Relaxed surfaces of SiBe2O4 (I-4)

Miller indices refer to the conventional cell with roughly a = 3.9 Å, c = 7.7 Å. A slab's termination, or an adsorbate's site, needn't be the most stable one. Unless it was free, the lattice is the bulk crystal's, which may come from another functional.

A (110) slab (16 Be, 32 O and 8 Si atoms), relaxed in r2SCAN:
56
Lattice="5.57 0 0 0 7.6848 0 0 0 24.8953" pbc="T T F"
O 1.614 3.225 7.418
O 4.39 3.874 7.445
O 3.637 6.55 7.354
Be 4.592 5.465 7.582
O 1.42 0.462 7.742
Be 2.994 3.308 8.005
Si 0.33 3.731 8.181
Si 2.882 7.664 8.224
O 0.456 5.373 8.317
Be 0.052 0.374 8.4
O 4.115 1.147 8.369
O 5.537 3.053 9.646
O 2.996 3.175 9.642
Be 1.187 6.114 9.617
Be 4.194 2.118 9.699
O 2.589 7.037 9.738
O 0.056 7.232 9.786
O 1.394 4.945 10.738
O 4.141 1.196 11
Be 0.012 4.065 10.963
Si 2.798 4.119 10.963
Be 2.738 0.267 11.09
O 4.173 5.008 11.104
Si 5.536 0.363 11.172
O 1.368 1.192 11.268
O 0.151 3.251 12.409
O 2.66 3.267 12.37
Be 4.148 6.066 12.408
Be 1.422 2.224 12.487
O 2.91 7.11 12.525
O 5.419 7.094 12.486
O 4.202 5.034 13.627
Si 0.034 4.205 13.724
O 1.397 1.166 13.791
Be 2.832 4.11 13.805
Be 5.558 0.223 13.932
Si 2.772 0.277 13.932
O 1.429 5.038 13.895
O 4.176 1.103 14.157
O 5.514 3.39 15.109
O 2.981 3.195 15.158
Be 1.376 5.96 15.196
O 0.033 6.895 15.249
Be 4.383 2.271 15.278
O 2.574 7.017 15.253
Be 5.518 4.216 16.495
O 1.455 4.989 16.526
O 5.114 1.531 16.579
Si 2.688 3.822 16.671
Si 5.24 7.573 16.714
Be 2.576 7.151 16.89
O 4.15 4.304 17.153
Be 0.978 1.622 17.314
O 1.18 0.032 17.45
O 1.933 2.707 17.541
O 3.956 7.067 17.478

A (110) slab (8 Be, 16 O and 4 Si atoms), relaxed in r2SCAN with the first 14 atoms held:
28
Lattice="4.7455 0 0 -1.4767 4.5099 0 0 0 23.62" pbc="T T F"
O 2.272 1.626 9.645
Be 2.373 0 9.663
O -0.681 4.099 9.68
O 1.745 3.916 10.92
Si 0 0 11.055
Be 1.634 2.255 11.055
O 0.09 1.633 11.19
Be -0.738 2.255 12.448
O -0.839 3.881 12.43
O 2.431 1.845 12.465
O 0.111 1.661 13.705
Be 0 0 13.84
Si 1.634 2.255 13.84
O 1.724 3.888 13.975
O 2.58 1.83 6.941
O -0.804 3.809 6.944
Be -0.74 2.324 7.053
O 0.222 1.603 8.013
Si 1.705 2.256 8.216
Be -1.468 4.495 8.172
O 1.721 3.887 8.407
Be 2.37 0 15.216
O 2.246 1.624 15.244
O -0.672 4.055 15.234
Be 1.444 2.257 16.495
O 1.748 3.849 16.59
Si -1.4 4.35 16.694
O 0.356 1.375 17.121

A (100) slab (12 Be, 24 O and 6 Si atoms), relaxed in r2SCAN:
42
Lattice="3.9386 0 0 0 7.6848 0 0 0 25.7016" pbc="T T F"
O 3.113 0.898 7.021
O 0.971 6.439 7.04
Si 0.113 7.565 7.759
Be 2.242 1.65 8.006
Be 1.841 5.794 8.062
O 2.676 2.883 8.72
O 1.144 0.726 8.765
O 3.027 6.619 8.868
O 1.128 4.873 9.089
Si 2.005 3.73 9.863
Be 0.024 5.672 9.913
Be 1.934 7.644 9.918
O 3.118 4.598 10.744
O 0.833 6.769 10.792
O 2.852 0.816 10.975
O 1.103 2.901 10.962
Be 1.96 1.868 11.861
Be 0.032 3.772 11.853
Si 3.913 7.634 11.88
O 1.05 0.834 12.742
O 2.862 2.889 12.767
O 3.046 6.732 12.934
O 0.919 4.677 12.959
Si 1.994 3.792 13.822
Be 0.01 5.71 13.84
Be 1.937 7.614 13.849
O 3.056 4.659 14.726
O 0.867 6.744 14.739
O 1.137 2.927 14.909
O 2.79 0.756 14.958
Be 1.945 1.83 15.789
Be 0.035 3.802 15.783
Si 3.903 7.573 15.838
O 0.841 1.031 16.613
O 2.881 2.777 16.834
O 0.826 4.569 16.937
O 3.232 6.726 16.982
Be 0.128 1.952 17.64
Be 3.666 5.493 17.695
Si 1.857 3.723 17.942
O 0.998 2.596 18.662
O 2.795 4.741 18.681
